Relaxed structures: CaHf on amorphous ZrO2

The learned potential PET-MAD made the oxide and the electrode by melting and quenching. DFT then relaxed the atoms toward forces of 0.1 eV/Å.

A periodic stack of oxide and electrode (Ca19Hf18O84Zr42), relaxed in r2SCAN:
163
Lattice="10.5 0 0 0 10.5 0 0 0 25.101" pbc="T T T"
Zr 3.439 2.354 0.047
Zr 1.177 5.723 0.279
Zr 9.391 9 0.69
O 8.139 7.352 0.809
Zr 10.105 2.1 0.943
Zr 6.798 0.735 0.98
O 3.338 0.346 1.121
O 0.404 7.479 1.129
O 5.303 2.447 1.171
O 0.491 3.995 1.239
O 4.963 7.817 1.23
O 0.207 0.103 1.427
O 8.06 2.495 1.503
Zr 6.734 4.087 1.816
O 7.702 9.6 1.818
O 4.92 5.312 1.875
O 2.806 2.752 2.041
O 2.166 5.777 2.248
O 2.655 8.501 2.205
Zr 1.873 10.31 2.565
Zr 7.248 7.703 2.72
O 7.67 5.558 2.796
Zr 3.958 6.933 2.84
O 5.837 0.621 2.863
Zr 1.42 3.919 3.143
Zr 4.413 2.197 3.219
O 0.125 2.276 3.163
Zr 0.859 7.269 3.169
O 9.302 7.716 3.296
O 6.038 3.435 3.672
O 0.187 5.415 3.938
O 5.536 7.397 3.931
O 0.787 9.224 3.914
O 3.058 0.673 3.983
O 8.787 0.236 4.08
O 3.08 3.64 4.421
O 2.632 7.111 4.527
Zr 6.784 0.205 4.596
Zr 8.682 5.717 4.59
Zr 9.647 1.929 5.003
Zr 9.409 8.989 5.035
O 5.127 1.656 5.234
O 8.705 3.763 5.437
O 5.454 9.561 5.685
Zr 3.77 0.177 5.835
Zr 6.487 3.413 5.758
Zr 6.533 7.703 5.781
O 7.624 1.597 5.911
O 0.736 2.999 5.899
O 6.859 5.503 5.862
O 10.117 0.442 6.341
Zr 2.659 3.493 6.393
Zr 2.716 7.226 6.523
O 0.591 8.331 6.575
O 8.014 9.03 6.641
O 4.63 7.013 6.801
O 4.77 3.752 6.887
O 2.921 1.515 7.124
O 2.214 5.337 7.182
O 3.067 9.224 7.227
Hf 1.158 10.092 7.333
Ca 9.726 3.826 7.666
Ca 9.386 7.551 7.834
Ca 8.14 0.414 8.005
Ca 5.715 5.505 8.083
Ca 4.693 2.217 8.611
Ca 2.133 5.272 9.509
Ca 3.699 9.209 9.63
Hf 1.182 1.277 9.813
Hf 7.488 3.146 10.475
Hf 0.346 9.078 10.478
Ca 8.587 6.225 10.833
Hf 3.099 2.596 11.454
Hf 0.096 3.385 11.517
Hf 8.946 0.683 11.573
Hf 5.796 0.913 11.636
Hf 7.018 8.827 11.722
Ca 5.048 5.237 12.158
Hf 1.079 6.539 12.26
Hf 1.304 0.458 12.57
Hf 9.632 8.643 13.188
Ca 3.908 8.615 13.277
Hf 7.244 2.862 13.397
Hf 9.466 5.093 13.616
Hf 1.816 4.015 13.771
Hf 9.865 2.103 14.232
Hf 7.157 7.171 14.209
Hf 7.425 10.382 14.153
Ca 4.085 1.66 14.403
Ca 1.017 6.751 15.667
Ca 4.686 5.03 16.118
Ca 1.118 10.307 16.083
Ca 8.191 4.42 16.378
Ca 8.568 8.352 17.034
Ca 6.431 1.451 17.085
Ca 5.053 8.543 17.103
Ca 1.417 3.201 17.154
O 0.071 7.494 17.72
O 4.447 6.449 17.927
O 5.78 3.926 18.156
O 1.69 10.219 18.218
O 5.14 10.465 18.43
O 6.873 8.091 18.61
Zr 6.497 6.062 18.72
O 1.846 4.881 18.778
O 8.351 5.004 18.828
O 3.056 2.223 18.89
Zr 10.487 5.763 18.932
O 10.442 2.663 19.029
O 7.444 1.539 19.151
Zr 3.298 0.128 19.417
Zr 0.86 8.561 19.407
Zr 3.195 6.358 19.556
O 3 8.508 19.638
Zr 6.996 9.959 19.668
Zr 4.929 3.018 19.78
Zr 8.573 3.08 19.792
O 9.052 9.343 19.771
Zr 1.556 2.98 20.256
O 5.381 6.299 20.327
O 3.447 4.144 20.666
O 10.479 4.649 20.749
O 1.993 0.966 20.946
O 4.825 1.249 20.855
O 6.5 3.579 20.935
O 5.585 9.234 20.982
O 0.719 8.477 21.489
O 9.081 2.642 21.642
O 3.236 6.625 21.657
Zr 9.163 8.91 21.787
O 7.597 10.434 21.819
Zr 5.512 7.434 22.025
O 7.638 7.545 22.001
O 1.487 3.155 22.357
O 10.197 0.142 22.613
Zr 5.336 0.21 22.558
Zr 3.062 4.646 22.69
O 8.069 4.949 22.711
Zr 10.045 4.333 22.772
Zr 2.096 7.806 22.838
O 4.992 5.465 22.934
Zr 1.603 0.806 23.015
Zr 6.31 3.831 22.963
O 4.126 8.822 22.953
Zr 8.611 1.285 23.102
O 1.32 5.799 23.185
O 4.347 3.145 23.352
O 6.64 1.84 23.45
O 3.613 0.788 23.6
O 9.346 8.329 23.856
Zr 8.076 6.65 24.015
O 6.096 7.322 24.033
O 1.84 9.469 24.009
O 9.598 2.797 24.137
O 9.802 5.539 24.482
O 2.997 7.157 24.693
O 5.683 10.192 24.737
O 1.462 1.86 24.776
O 2.999 4.556 24.86
O 8.658 0.452 25.01
O 6.601 4.801 24.952
Zr 4.825 6.065 25.073
Zr 3.815 9.248 25.087

A periodic stack of oxide and electrode (Ca19Hf18O84Zr42), relaxed in r2SCAN:
163
Lattice="10.5 0 0 0 10.5 0 0 0 24.8912" pbc="T T T"
Zr 6.642 0.852 0.004
Zr 1.462 3.47 0.163
Zr 6.534 5.449 0.26
O 2.499 1.684 0.701
O 10.471 2.102 0.917
Zr 8.757 3.202 1.148
O 10.392 4.645 1.114
Zr 8.893 8.912 1.071
O 2.876 6.734 1.267
O 5.078 1.216 1.429
O 10.381 7.191 1.537
O 2.889 4.015 1.588
O 7.927 0.365 1.724
Zr 1.647 8.341 1.747
O 7.999 5.123 1.941
O 5.346 5.347 1.909
O 0.116 9.823 1.852
O 6.933 2.818 2.02
O 3.01 9.957 2.009
Zr 3.588 2.263 2.407
O 8.062 8.052 2.653
Zr 0.2 1.187 2.759
Zr 3.402 5.568 2.886
O 5.732 9.522 3.008
Zr 9.964 5.573 3.105
Zr 6.621 0.986 3.202
O 9.456 2.824 3.27
Zr 6.612 4.598 3.375
O 1.43 4.907 3.459
O 1.942 1.749 3.559
O 2.565 7.937 3.575
O 4.418 3.801 3.691
Zr 3.911 9.577 3.849
O 4.578 1.133 4.074
Zr 6.903 8.306 4.234
O 5.854 6.375 4.319
O 0.02 7.07 4.407
O 8.301 5.25 4.455
O 6.83 2.794 4.604
O 7.596 10.347 4.599
O 10.379 0.422 4.655
O 3.074 5.941 5.101
Zr 8.902 3.2 5.397
Zr 1.513 4.464 5.449
O 5.016 8.58 5.375
O 2.577 9.832 5.507
Zr 4.904 2.742 5.568
Zr 1.654 7.775 5.579
Zr 1.57 1.167 5.773
O 8.107 8.06 5.912
O 2.881 2.858 6.037
O 0.332 2.834 6.105
Zr 9.389 6.32 6.115
Zr 9.142 10.082 6.052
Zr 4.8 6.515 6.153
O 5.208 4.467 6.594
O 0.141 8.613 6.635
O 8.531 1.573 6.683
O 0.87 5.939 6.73
O 8.656 4.5 6.927
O 5.111 1.452 7.034
Ca 4.242 9.844 7.221
O 5.831 6.948 7.838
Ca 6.815 4.806 8.213
Ca 6.949 1.076 8.258
Ca 10.088 2.322 8.365
Ca 3.646 2.94 8.375
Ca 7.663 8.124 8.642
Ca 0.809 9.535 8.671
Ca 0.974 5.856 9.027
Ca 4.437 7.329 9.58
Hf 3.615 0.68 10.756
Hf 6.196 2.42 10.997
Ca 8.247 5.351 11.35
Hf 5.917 10.004 11.436
Hf 8.579 0.689 11.573
Hf 2.55 3.499 11.567
Hf 1.047 0.656 11.831
Hf 5.083 4.982 11.857
Ca 2.281 7.653 12.195
Hf 10.192 3.042 12.433
Ca 9.113 8.25 13.041
Hf 5.796 7.758 13.303
Hf 4.692 2.582 13.58
Hf 7.577 2.646 13.63
Hf 3.644 10.266 13.654
Hf 1.883 2.279 14.139
Hf 9.815 0.83 14.237
Hf 6.556 5.342 14.37
Hf 6.743 10.37 14.444
Ca 3.281 5.456 14.703
Ca 9.881 4.777 15.431
Ca 1.134 8.619 15.9
Hf 7.505 7.91 16.037
Hf 4.688 8.582 15.97
Ca 6.641 2.941 16.639
Ca 3.645 1.043 16.962
O 0.213 4.603 17.543
Ca 8.633 0.546 17.616
O 4.354 9.535 17.815
Ca 5.172 5.801 18.002
O 8.201 8.626 17.976
O 3.303 4.306 18.202
O 1.008 7.547 18.187
Zr 1.802 5.645 18.339
O 5.357 2.301 18.39
O 8.101 2.852 18.463
Zr 6.185 9.022 18.731
Zr 2.771 8.709 18.908
Zr 9.847 8.283 19.128
Zr 9.649 4.119 19.171
O 2.71 1.117 19.254
O 9.126 6.272 19.308
Zr 3.731 2.879 19.548
O 7.027 0.293 19.576
O 3.32 6.75 19.567
O 9.537 10.371 19.556
O 6.227 7.104 19.68
O 0.022 2.513 19.948
Zr 6.756 2.506 19.989
Zr 0.857 0.709 20.064
O 0.909 5.135 20.143
O 4.442 9.055 20.282
O 5.379 4.029 20.529
O 1.359 9.134 20.465
O 8.156 4.222 20.835
O 8.884 8.293 21.03
O 4.901 1.695 21.065
Zr 8.137 6.367 21.076
Zr 4.693 7.008 21.123
O 2.773 3.492 21.181
Zr 8.387 10.373 21.301
O 7.879 1.826 21.664
Zr 4.595 10.376 21.874
O 10.329 0.114 22.013
Zr 1.629 4.929 22.079
O 6.525 9.721 22.123
O 6.53 6.757 22.255
O 3.749 5.596 22.411
O 9.564 5.777 22.448
O 1.814 7.225 22.352
Zr 4.514 3.341 22.59
Zr 8.819 3.435 22.722
O 4.377 8.25 22.723
Zr 1.079 9.051 22.7
O 2.748 10.451 22.817
O 0.258 3.46 23.076
O 4.927 1.349 23.607
O 2.855 3.499 23.636
Zr 6.408 8.285 23.713
O 5.882 4.118 23.793
Zr 3.203 6.901 24.056
O 10.218 8.265 24.077
O 1.443 5.586 24.175
O 8.084 2.167 24.301
O 8.43 4.606 24.393
O 7.832 9.732 24.351
Zr 9.911 6.209 24.496
O 5.185 6.84 24.648
O 2.311 8.78 24.649
O 7.864 7.148 24.834
O 5.308 9.634 24.795
Zr 3.515 0.106 24.877

A periodic stack of oxide and electrode (Ca19Hf18O84Zr42), relaxed in r2SCAN:
163
Lattice="10.5 0 0 0 10.5 0 0 0 25.2213" pbc="T T T"
O 3.002 2.372 0.123
Zr 7.774 9.62 0.05
Zr 4.055 4.272 0.192
O 5.83 5.48 0.25
O 9.529 3.587 0.41
Zr 7.571 2.283 0.477
O 1.888 8.337 0.526
O 0.998 1.165 1.004
O 9.697 8.902 1.025
O 8.79 0.755 1.091
O 3.04 5.796 1.108
O 8.111 6.222 1.357
O 3.579 0.13 1.547
Zr 6.037 7.024 1.54
O 1.369 3.604 1.848
O 0.347 6.06 1.839
O 6.284 1.094 1.882
O 4.519 8.293 1.871
O 7.177 8.744 1.984
O 7.515 3.465 2.156
Zr 2.671 1.924 2.298
O 4.126 3.569 2.275
Zr 9.72 4.118 2.428
Zr 2.393 8.941 2.416
Zr 10.212 0.224 2.506
Zr 9.386 7.436 2.465
Zr 5.416 9.918 2.757
Zr 2.279 5.198 2.975
Zr 5.883 2.708 3.196
O 0.404 8.721 3.327
O 1.765 0.341 3.386
O 10.081 2.331 3.372
O 5.976 6.515 3.448
O 2.411 7.152 3.444
O 8.778 5.524 3.568
O 4.458 1.19 3.732
O 0.578 4.709 4.234
O 3.841 9.239 4.168
O 2.462 2.659 4.38
O 9.326 10.457 4.406
O 7.215 1.957 4.633
O 6.503 9.452 4.561
O 8.852 7.738 4.674
O 5.513 3.81 4.868
O 3.233 5.314 4.867
Zr 6.751 7.341 5.019
Zr 2.95 0.424 5.13
Zr 0.533 2.736 5.209
Zr 3.288 7.376 5.305
Zr 9.532 5.676 5.387
Zr 0.018 9.016 5.465
Zr 7.725 0.192 5.588
O 2.037 8.965 5.885
O 1.026 0.905 6.017
O 9.286 3.686 6.007
Zr 7.118 3.455 6.132
Zr 3.728 3.724 6.08
O 5.09 7.295 6.141
O 7.547 5.737 6.187
O 0.031 7.009 6.569
O 3.758 1.561 6.671
O 1.687 3.563 6.801
O 9.182 9.711 6.858
O 7.379 1.634 7.147
O 5.516 3.795 7.387
Ca 1.887 1.615 8.099
Ca 1.253 5.346 8.137
Ca 5.449 6.096 8.103
Ca 8.897 7.755 8.113
Ca 5.37 1.615 8.391
Ca 8.869 0.698 8.615
Hf 6.651 9.108 10.322
Ca 7.713 3.872 10.407
Hf 2.9 7.24 10.632
Hf 3.304 3.973 10.871
Hf 0.263 2.346 11.21
Hf 9.786 9.275 11.258
Hf 2.215 0.166 11.448
Hf 8.521 6.773 11.357
Hf 0.772 5.263 11.722
Hf 5.76 6.593 11.703
Hf 8.039 1.091 11.906
Hf 4.987 1.441 11.858
Hf 4.422 9.029 12.393
Hf 7.297 8.972 13.047
Hf 3.253 5.767 13.143
Hf 1.471 8.195 13.131
Hf 2.115 2.874 13.374
Hf 10.469 0.489 13.54
Hf 9.505 3.37 13.529
Ca 6.122 4.011 13.588
Ca 9.091 6.826 14.522
Ca 3.53 0.16 14.932
Ca 5.223 7.169 15.119
Ca 7.306 1.02 15.201
Ca 1.552 5.557 16.03
Ca 4.476 3.468 16.686
Ca 0.561 1.816 16.799
Ca 0.646 8.721 17.098
Ca 8.406 4.711 17.489
Ca 6.456 8.998 17.755
O 1.799 0.059 17.979
O 1.858 6.724 18.003
O 4.464 5.201 18.291
O 4.314 8.627 18.483
Zr 3.709 0.483 18.648
O 4.597 2.348 18.655
O 10.274 1.978 18.961
Zr 3.582 6.914 19.1
O 7.202 3.858 19.222
Ca 7.88 1.546 19.363
O 9.788 4.779 19.37
O 10.466 8.578 19.354
Zr 0.516 6.53 19.644
O 6.772 9.946 19.719
Zr 0.583 0.22 19.77
Zr 5.176 3.995 19.793
O 7.029 6.735 20.193
Zr 8.521 8.551 20.19
Zr 0.465 3.203 20.517
O 1.687 4.932 20.505
O 4.197 0.177 20.567
O 2.23 7.523 20.552
O 9.198 0.016 20.829
Zr 8.259 4.938 20.834
O 4.363 5.835 20.862
O 9.588 6.689 21.157
O 4.083 3.066 21.294
O 1.673 10.036 21.374
O 7.01 1.533 21.548
O 6.379 4.388 21.538
Zr 5.919 10.187 21.54
O 9.233 3.2 21.603
Zr 2.745 1.271 21.781
Zr 5.985 6.791 21.87
O 7.28 8.627 22.032
O 4.68 8.415 22.092
Zr 2.892 4.719 22.248
O 1.707 3.008 22.304
Zr 2.578 8.471 22.341
Zr 9.021 1.117 22.537
O 7.746 6.032 22.727
O 4.785 1.05 22.887
Zr 5.918 2.84 22.913
Zr 9.169 7.753 22.991
O 2.756 6.586 23.229
O 4.538 4.367 23.435
O 0.79 8.162 23.453
O 9.312 9.731 23.72
O 0.122 1.412 23.777
O 2.673 10.274 23.788
O 7.529 0.966 24.023
O 7.507 3.618 24.026
O 9.978 6.089 24.244
O 1.989 4.527 24.358
O 7.683 7.7 24.564
Zr 8.067 5.465 24.733
Zr 4.332 0.605 24.874
Zr 1.403 6.528 24.897
Zr 0.697 9.908 24.885
O 5.489 2.468 25.022
Zr 0.925 2.83 24.96
O 5.73 9.756 25.061

A periodic stack of oxide and electrode (Ca19Hf18O84Zr42), relaxed in r2SCAN:
163
Lattice="10.5 0 0 0 10.5 0 0 0 25.1437" pbc="T T T"
Zr 3.064 9.41 0.043
O 5.776 3.957 0.122
Zr 7.492 5.228 0.075
O 8.422 2.97 0.234
Zr 7.033 8.631 0.155
O 7.899 10.493 0.251
Zr 6.582 1.668 0.514
Zr 3.967 5.574 0.558
O 8.349 7.189 1.107
O 3.577 7.692 1.072
O 10.301 1.408 1.234
O 0.294 3.976 1.338
O 10.008 9.341 1.707
O 2.354 10.338 1.661
O 4.877 1.691 1.766
O 3.074 4.191 1.84
O 0.377 6.771 1.877
O 5.391 6.049 1.986
O 6.105 8.798 2.029
O 7.901 4.61 2.079
Zr 9.145 2.884 2.36
O 7.475 1.731 2.519
Zr 0.732 0.198 2.724
Zr 1.269 5.143 2.792
Zr 6.134 0.184 2.944
Zr 4.406 7.78 2.899
Zr 9.488 7.791 2.967
Zr 3.77 2.617 3.077
Zr 6.616 5.317 3.434
O 2.898 6.456 3.462
O 10.257 4.033 3.822
O 9.966 1.466 3.894
O 4.329 9.546 3.867
O 2.209 1.44 3.994
O 5.031 4.033 3.984
O 7.913 6.825 4.01
O 0.168 9.287 4.239
O 7.688 9.621 4.188
O 5.118 1.498 4.4
O 0.157 6.535 4.392
O 2.306 4.063 4.468
O 5.316 6.792 4.622
O 7.558 4.139 4.839
Zr 0.771 2.683 5.104
Zr 3.678 5.452 5.207
Zr 6.84 8.167 5.483
Zr 9.155 10.393 5.499
Zr 3.963 0.101 5.623
Zr 9.089 5.549 5.599
Zr 6.084 2.931 5.709
Zr 0.934 7.928 5.785
O 7.688 1.558 6.244
O 2.609 6.689 6.301
O 2.378 9.524 6.365
O 10.382 1.331 6.46
O 10.367 4.013 6.511
O 5.216 9.214 6.477
O 4.902 4.424 6.571
O 7.413 6.627 6.702
O 4.817 1.547 6.902
O 7.88 9.372 6.887
Hf 8.925 2.731 7.408
Hf 9.093 7.874 7.74
Ca 3.579 8.015 7.814
Ca 1.127 0.136 7.941
Ca 6.436 0.286 7.864
Ca 4.118 3.212 8.304
Hf 7.274 5.211 8.279
Hf 10.295 5.201 8.528
Hf 0.53 7.913 10.039
Hf 8.253 3.384 10.423
Ca 1.043 2.65 10.516
Ca 8.998 10.375 10.557
Hf 8.644 6.379 10.723
Ca 5.931 8.176 10.718
Ca 2.622 5.803 10.96
Ca 5.428 1.511 11.325
Hf 5.955 4.924 11.325
Ca 2.662 9.906 11.581
Hf 9.802 4.533 12.866
Hf 7.473 6.121 13.507
Ca 0.116 7.772 13.563
Ca 10.387 1.386 13.727
Hf 7.032 3.202 13.657
Ca 4.305 7.35 13.86
Ca 7.515 9.569 13.921
Ca 3.039 3.436 13.988
Hf 4.874 0.699 14.694
Hf 2.443 9.965 15.103
Hf 8.606 4.595 15.756
Hf 7.986 1.567 16.144
Ca 1.511 6.209 16.537
Hf 0.204 2.819 16.699
Ca 8.47 7.607 16.81
Hf 0.041 10.371 16.781
Ca 5.529 4.758 16.85
Hf 2.877 1.625 17.033
Ca 5 8.611 17.183
O 7.999 5.383 17.62
O 7.219 1.524 18.008
O 5.411 6.614 18.29
O 10.366 3.568 18.638
O 3.946 1.651 18.722
Zr 8.147 3.318 18.693
O 6.138 3.982 18.929
O 1.536 6.429 18.909
O 7.879 8.056 18.922
O 3.291 8.438 18.899
O 5.748 9.88 18.885
O 10.023 9.969 18.867
Zr 7.768 10.275 18.968
O 3.403 4.568 19.337
Zr 1.107 8.518 19.304
Zr 0.46 1.292 19.474
Zr 7.151 6.304 19.568
Zr 3.808 6.57 19.594
Zr 1.326 4.386 19.743
Zr 3.985 10.27 19.776
O 8.936 1.774 20.04
Zr 4.709 3.046 20.079
O 8.412 4.762 20.268
O 1.89 10.277 20.402
O 1.588 2.538 20.764
O 5.511 6.394 20.883
O 7.59 10.251 21.028
O 10.488 8.663 21.187
O 4.263 1.2 21.266
O 6.37 2.875 21.338
O 0.581 5.075 21.458
O 3.022 6.763 21.505
O 4.396 9.089 21.497
O 8.097 6.95 21.59
O 3.791 3.738 21.821
Zr 8.104 1.7 21.968
Zr 9.034 5.164 22.139
Zr 2.034 8.661 22.134
Zr 8.69 8.854 22.083
Zr 2.438 1.985 22.668
O 9.328 3.135 22.697
Zr 5.144 7.288 22.728
Zr 5.041 0.097 22.959
O 9.171 0.26 22.953
Zr 2.182 5.537 22.986
Zr 5.424 3.564 23.146
O 0.85 7.077 23.069
O 7.197 4.761 23.189
O 6.459 8.915 23.155
O 2.863 10.418 23.204
O 6.586 1.543 23.459
O 1.639 3.671 23.578
O 4.252 5.393 23.641
O 3.492 7.962 23.646
O 4.136 2.061 23.799
O 0.75 1.386 23.978
O 9.03 8.433 24.119
O 9.516 5.398 24.317
Zr 10.411 3.131 24.638
O 6.184 6.814 24.614
O 1.025 9.043 24.659
Zr 9.948 10.408 24.844
O 1.998 5.921 25.045
Zr 0.052 7.137 24.987
O 5.019 10.108 24.965

A periodic stack of oxide and electrode (Ca19Hf18O84Zr42), relaxed in r2SCAN:
163
Lattice="10.5 0 0 0 10.5 0 0 0 24.5624" pbc="T T T"
Zr 5.269 0.866 0.001
Zr 2.498 7.888 0.057
O 0.406 8.527 0.127
Zr 10.158 10.388 0.156
Zr 2.314 2.59 0.437
Zr 10.052 6.484 0.427
Zr 8.022 3.158 0.471
O 3.56 4.184 0.697
O 1.188 0.901 1.142
O 1.452 6.306 1.091
O 4.079 6.653 1.099
O 8.956 4.897 1.236
O 6.586 7.269 1.237
O 6.199 9.826 1.177
O 3.309 9.24 1.323
O 3.768 1.477 1.445
O 6.529 1.824 1.548
O 6.326 4.46 1.482
O 1.344 3.614 2.003
O 9.209 9.957 2.053
O 9.28 7.24 2.159
O 8.845 2.3 2.336
Zr 2.739 5.284 2.3
Zr 4.936 8.26 2.287
Zr 7.593 6.033 2.534
Zr 7.561 0.351 2.639
Zr 2.534 0.268 2.673
Zr 5.953 3.075 3.096
Zr 10.418 2.929 3.425
O 4.341 4.3 3.402
O 1.266 9.286 3.413
O 3.337 7.031 3.475
O 5.917 6.976 3.653
Zr 10.013 8.327 3.718
O 6.436 9.487 3.729
O 3.869 9.681 3.776
O 4.449 1.802 3.867
O 7.185 4.452 3.91
O 1.688 1.718 4.083
O 6.936 1.528 4.332
O 2.174 4.774 4.394
O 8.357 6.832 4.432
O 9.91 4.427 4.617
Zr 4.617 5.858 4.814
O 9.741 1.701 5.012
Zr 3.233 3.029 5.007
Zr 2.646 8.314 5.047
Zr 5.184 0.255 5.095
O 0.704 7.295 5.126
O 8.883 9.222 5.074
Zr 7.03 8.223 5.326
Zr 8.074 5.106 5.696
Zr 0.941 5.336 6.041
O 4.561 8.89 6.033
O 6.328 6.303 6.124
Zr 0.819 1.155 6.223
O 4.407 4.286 6.153
O 1.709 9.82 6.215
Zr 8.193 1.438 6.317
O 4.077 1.419 6.389
O 1.69 3.13 6.439
O 6.764 10.415 6.462
O 7.529 3.383 6.657
O 9.537 5.731 6.936
Ca 10.312 8.463 7.129
O 9.702 0.196 7.27
Ca 5.289 2.919 7.742
Ca 4.289 6.327 7.786
Ca 3.373 10.053 7.782
Hf 1.592 3.21 8.568
Ca 6.952 9.758 8.633
Ca 8.938 4.234 8.704
Hf 10.006 0.973 9.161
Hf 1.357 5.958 9.435
Hf 2.389 1.009 10.563
Hf 3.107 8.222 10.573
Hf 3.607 4.421 10.795
Ca 6.297 6.919 10.759
Ca 6.745 2.475 11.011
Hf 0.14 8.919 10.952
Hf 0.959 3.719 11.556
Hf 7.96 10.009 11.779
Hf 4.987 10.098 11.803
Hf 10.307 1.079 12.202
Hf 1.732 6.598 12.258
Ca 9.141 6.102 12.606
Hf 2.138 9.73 12.962
Hf 3.299 2.149 13.057
Hf 4.294 7.489 13.356
Hf 2.92 4.728 13.814
Ca 6.158 4.612 13.854
Hf 6.814 8.517 13.895
Hf 9.718 9.237 13.916
Ca 7.592 1.306 14.543
Ca 0.188 3.311 14.834
Ca 4.344 10.268 15.549
Ca 1.752 7.34 16.114
Ca 8.776 6.325 16.384
Ca 0.917 0.286 16.535
Ca 5.292 6.725 16.714
Ca 4.018 3.366 16.927
O 2.815 9.742 17.075
Ca 7.773 9.613 17.258
O 0.055 6.749 17.741
O 3.308 7.116 17.869
O 7.508 1.142 18.134
O 8.8 4.284 18.3
O 2.266 4.368 18.285
O 7.016 6.888 18.335
O 5.091 4.862 18.407
O 5.493 9.555 18.505
O 0.369 1.138 18.581
O 3.946 1.834 18.706
Zr 0.232 4.941 18.847
Zr 3.434 8.981 18.776
Zr 9.063 2.211 18.855
Zr 1.789 2.442 19.106
Zr 7.028 4.941 19.093
O 8.587 8.91 19.343
Zr 5.816 1.124 19.395
Zr 3.478 5.699 19.387
O 1.464 9.007 19.444
Zr 10.275 7.836 19.524
O 7.024 2.94 19.829
Zr 6.53 8.291 19.912
O 1.492 6.258 20.197
O 4.584 7.333 20.208
O 9.307 6.122 20.295
O 0.433 3.583 20.448
O 3.601 9.8 20.703
O 6.783 10.261 20.654
O 9.197 1.258 20.78
O 3.065 4.236 20.828
O 1.897 1.529 21.049
O 6.736 5.318 21.024
O 5.25 1.918 21.244
O 10.324 8.764 21.395
Zr 1.603 9.971 21.355
Zr 8.655 9.913 21.586
O 7.556 8.012 21.723
Zr 3.524 2.568 21.911
Zr 6.651 3.34 21.978
O 8.718 3.69 21.992
Zr 1.624 5.301 22.035
Zr 10.305 2.422 22.175
Zr 8.405 5.964 22.184
Zr 4.269 8.336 22.295
O 0.209 0.414 22.756
O 4.816 3.998 22.844
O 2.404 9.118 22.935
O 10.386 5.677 23.022
O 2.864 6.462 22.991
O 1.653 3.367 23.084
O 5.612 7.022 23.277
O 5.414 9.723 23.273
O 3.539 1.482 23.582
O 6.697 2.054 23.646
O 7.193 4.713 23.626
O 8.348 9.924 23.644
O 8.475 7.129 23.898
Zr 6.904 8.44 24.114
O 9.577 2.213 24.182
Zr 5.227 5.301 24.393
